Relaxed structures: AlP/In0.125Al0.875As0.375P0.625 on AlP(001)

Each layer is strained to the substrate's lattice, and an alloy is one quasirandom cell.

A superlattice of the two layers (Al44As7In4P41), relaxed in r2SCAN:
96
Lattice="7.7258 0 0 0 7.7258 0 0 0 33.5259" pbc="T T T"
Al 3.874 3.868 0.646
Al 3.865 7.721 0.635
Al 7.719 3.867 0.693
Al 0.001 7.722 0.683
P 1.946 3.866 2.026
P 5.784 3.866 2.042
P 1.946 7.723 2.025
P 5.784 7.723 2.027
Al 1.939 1.932 3.391
Al 5.789 1.929 3.396
Al 1.939 5.795 3.396
Al 5.789 5.798 3.401
P 0.002 1.931 4.755
P 3.862 1.931 4.764
P 0.002 5.796 4.759
P 3.862 5.796 4.768
Al 0.001 0.001 6.128
Al 3.862 0.001 6.129
Al 0.001 3.862 6.126
Al 3.863 3.862 6.128
P 1.934 0.001 7.493
P 5.792 0.001 7.493
P 1.934 3.863 7.493
P 5.792 3.863 7.493
Al 1.937 1.931 8.859
Al 5.788 1.931 8.86
Al 1.937 5.796 8.858
Al 5.788 5.795 8.859
P 0 1.93 10.209
P 3.861 1.93 10.24
P 0 5.797 10.208
P 3.861 5.796 10.24
Al 3.862 0.001 11.616
Al 7.725 0 11.571
Al 0.002 3.864 11.563
Al 3.859 3.863 11.61
P 5.82 3.863 12.943
P 1.904 0 12.961
P 5.818 0 12.96
P 1.904 3.863 12.958
Al 1.886 1.933 14.326
Al 5.835 1.941 14.316
Al 1.884 5.794 14.328
Al 5.837 5.786 14.318
P 3.865 1.943 15.575
P 3.865 5.784 15.572
P 7.717 1.94 15.773
P 7.718 5.786 15.772
Al 7.689 0 17.146
In 3.896 7.723 17.137
In 3.861 3.865 17.171
Al 7.722 3.863 17.182
P 1.836 3.866 18.655
P 5.887 3.866 18.653
As 1.838 7.721 18.672
P 5.889 7.722 18.655
Al 5.822 1.933 20.002
Al 5.824 5.792 20.016
Al 1.91 1.981 20.054
Al 1.908 5.743 20.069
P 3.882 1.947 21.374
P 7.711 1.946 21.41
P 3.881 5.778 21.393
P 7.711 5.779 21.434
Al 3.867 0.009 22.746
Al 7.723 0.011 22.748
Al 3.911 3.852 22.792
Al 7.68 3.85 22.793
As 1.92 0.023 24.208
As 5.807 0.02 24.212
As 1.919 3.841 24.206
P 5.809 3.84 24.207
Al 5.837 5.745 25.582
Al 1.885 5.793 25.628
Al 1.897 1.935 25.71
Al 5.826 1.978 25.665
P 3.875 1.953 26.959
As 3.876 5.775 26.953
P 7.708 1.949 27.137
As 7.707 5.778 27.143
In 3.913 0.037 28.555
Al 7.677 0.045 28.552
In 3.861 3.828 28.611
Al 7.722 3.819 28.605
As 1.835 0.012 30.065
P 5.898 0.014 30.084
P 1.829 3.848 30.085
P 5.894 3.849 30.086
Al 5.832 5.793 31.428
Al 5.831 1.933 31.455
Al 1.904 1.967 31.488
Al 1.902 5.756 31.461
P 3.874 1.937 32.798
P 3.874 5.788 32.777
P 7.721 1.937 32.87
P 7.721 5.789 32.851
